Relaxed structures: Cs3Tl2InO6

In Cs3Tl2InO6, every Cs atom was replaced by Na, K, Rb or Au. Each began in the structure of Cs3Tl2InO6, and the atoms and the lattice relaxed within its symmetry.

Cs3Tl2InO6 (C2/m), relaxed in r2SCAN+D3(BJ)-ATM:
{"group": "C2/m", "cell": {"a": 6.057, "b": 10.497, "c": 6.984, "beta": 106.77}, "sites": [["Cs", "2b", 0, 0.5, 0], ["Cs", "4g", 0, 0.1674, 0], ["In", "2c", 0, 0, 0.5], ["O", "4i", 0.2354, 0.5, 0.6694], ["O", "8j", 0.2169, 0.1605, 0.6684], ["Tl", "4h", 0, 0.3334, 0.5]]}

Na3Tl2InO6 (C2/m), relaxed in PBEsol:
{"group": "C2/m", "cell": {"a": 5.761, "b": 9.973, "c": 5.811, "beta": 109.36}, "sites": [["In", "2c", 0, 0, 0.5], ["Na", "2b", 0, 0.5, 0], ["Na", "4g", 0, 0.1672, 0], ["O", "4i", 0.2479, 0, 0.2797], ["O", "8j", 0.2346, 0.1609, 0.722], ["Tl", "4h", 0, 0.3333, 0.5]]}

Na3Tl2InO6 (C2/m), relaxed in r2SCAN+D3(BJ)-ATM:
{"group": "C2/m", "cell": {"a": 5.748, "b": 9.948, "c": 5.763, "beta": 109.5}, "sites": [["In", "2c", 0, 0, 0.5], ["Na", "2b", 0, 0.5, 0], ["Na", "4g", 0, 0.1674, 0], ["O", "4i", 0.2472, 0, 0.2783], ["O", "8j", 0.235, 0.1608, 0.7236], ["Tl", "4h", 0, 0.3333, 0.5]]}

K3Tl2InO6 (C2/m), relaxed in PBEsol:
{"group": "C2/m", "cell": {"a": 5.891, "b": 10.202, "c": 6.371, "beta": 107.96}, "sites": [["In", "2c", 0, 0, 0.5], ["K", "2b", 0, 0.5, 0], ["K", "4g", 0, 0.1684, 0], ["O", "4i", 0.2433, 0.5, 0.6945], ["O", "8j", 0.2255, 0.1608, 0.6941], ["Tl", "4h", 0, 0.3335, 0.5]]}

K3Tl2InO6 (C2/m), relaxed in r2SCAN+D3(BJ)-ATM:
{"group": "C2/m", "cell": {"a": 5.877, "b": 10.18, "c": 6.387, "beta": 107.86}, "sites": [["In", "2c", 0, 0, 0.5], ["K", "2b", 0, 0.5, 0], ["K", "4g", 0, 0.1687, 0], ["O", "4i", 0.2433, 0.5, 0.6936], ["O", "8j", 0.225, 0.1606, 0.6929], ["Tl", "4h", 0, 0.3335, 0.5]]}

Rb3Tl2InO6 (C2/m), relaxed in PBEsol:
{"group": "C2/m", "cell": {"a": 5.948, "b": 10.306, "c": 6.641, "beta": 107.36}, "sites": [["In", "2c", 0, 0, 0.5], ["O", "4i", 0.2398, 0.5, 0.6838], ["O", "8j", 0.2219, 0.1607, 0.6829], ["Rb", "2b", 0, 0.5, 0], ["Rb", "4g", 0, 0.1684, 0], ["Tl", "4h", 0, 0.3335, 0.5]]}

Rb3Tl2InO6 (C2/m), relaxed in r2SCAN+D3(BJ)-ATM:
{"group": "C2/m", "cell": {"a": 5.936, "b": 10.286, "c": 6.679, "beta": 107.22}, "sites": [["In", "2c", 0, 0, 0.5], ["O", "4i", 0.2396, 0.5, 0.6823], ["O", "8j", 0.2212, 0.1605, 0.6812], ["Rb", "2b", 0, 0.5, 0], ["Rb", "4g", 0, 0.1685, 0], ["Tl", "4h", 0, 0.3335, 0.5]]}

Au3Tl2InO6 (C2/m), relaxed in PBEsol:
{"group": "C2/m", "cell": {"a": 5.907, "b": 10.241, "c": 6.52, "beta": 107.64}, "sites": [["Au", "2a", 0, 0, 0], ["Au", "4g", 0, 0.3424, 0], ["In", "2d", 0, 0.5, 0.5], ["O", "4i", 0.1214, 0, 0.3238], ["O", "8j", 0.1009, 0.3408, 0.3241], ["Tl", "4h", 0, 0.1667, 0.5]]}

Au3Tl2InO6 (C2/m), relaxed in r2SCAN+D3(BJ)-ATM:
{"group": "C2/m", "cell": {"a": 5.904, "b": 10.232, "c": 6.527, "beta": 107.63}, "sites": [["Au", "2a", 0, 0, 0], ["Au", "4g", 0, 0.34, 0], ["In", "2d", 0, 0.5, 0.5], ["O", "4i", 0.122, 0, 0.3259], ["O", "8j", 0.1015, 0.3403, 0.326], ["Tl", "4h", 0, 0.1667, 0.5]]}

Rb3Tl2InO6 (C2/m), held on the lattice of Cs3Tl2InO6, relaxed in r2SCAN:
{"group": "C2/m", "cell": {"a": 6.072, "b": 10.524, "c": 7.004, "beta": 106.77}, "sites": [["In", "2c", 0, 0, 0.5], ["O", "4i", 0.2379, 0.5, 0.6752], ["O", "8j", 0.2187, 0.1602, 0.6747], ["Rb", "2b", 0, 0.5, 0], ["Rb", "4g", 0, 0.1674, 0], ["Tl", "4h", 0, 0.3334, 0.5]]}

Rb3Tl2InO6 (C2/m), held on the lattice of Cs3Tl2InO6, relaxed in PBEsol:
{"group": "C2/m", "cell": {"a": 6.046, "b": 10.478, "c": 6.928, "beta": 106.88}, "sites": [["In", "2c", 0, 0, 0.5], ["O", "4i", 0.2383, 0.5, 0.6779], ["O", "8j", 0.2198, 0.1605, 0.6774], ["Rb", "2b", 0, 0.5, 0], ["Rb", "4g", 0, 0.1674, 0], ["Tl", "4h", 0, 0.3334, 0.5]]}

Rb3Tl2InO6 (C2/m), held on the lattice of Cs3Tl2InO6, relaxed in r2SCAN+D3(BJ)-ATM:
{"group": "C2/m", "cell": {"a": 6.058, "b": 10.495, "c": 6.985, "beta": 106.79}, "sites": [["In", "2c", 0, 0, 0.5], ["O", "4i", 0.238, 0.5, 0.6758], ["O", "8j", 0.2189, 0.1603, 0.6753], ["Rb", "2b", 0, 0.5, 0], ["Rb", "4g", 0, 0.1675, 0], ["Tl", "4h", 0, 0.3334, 0.5]]}
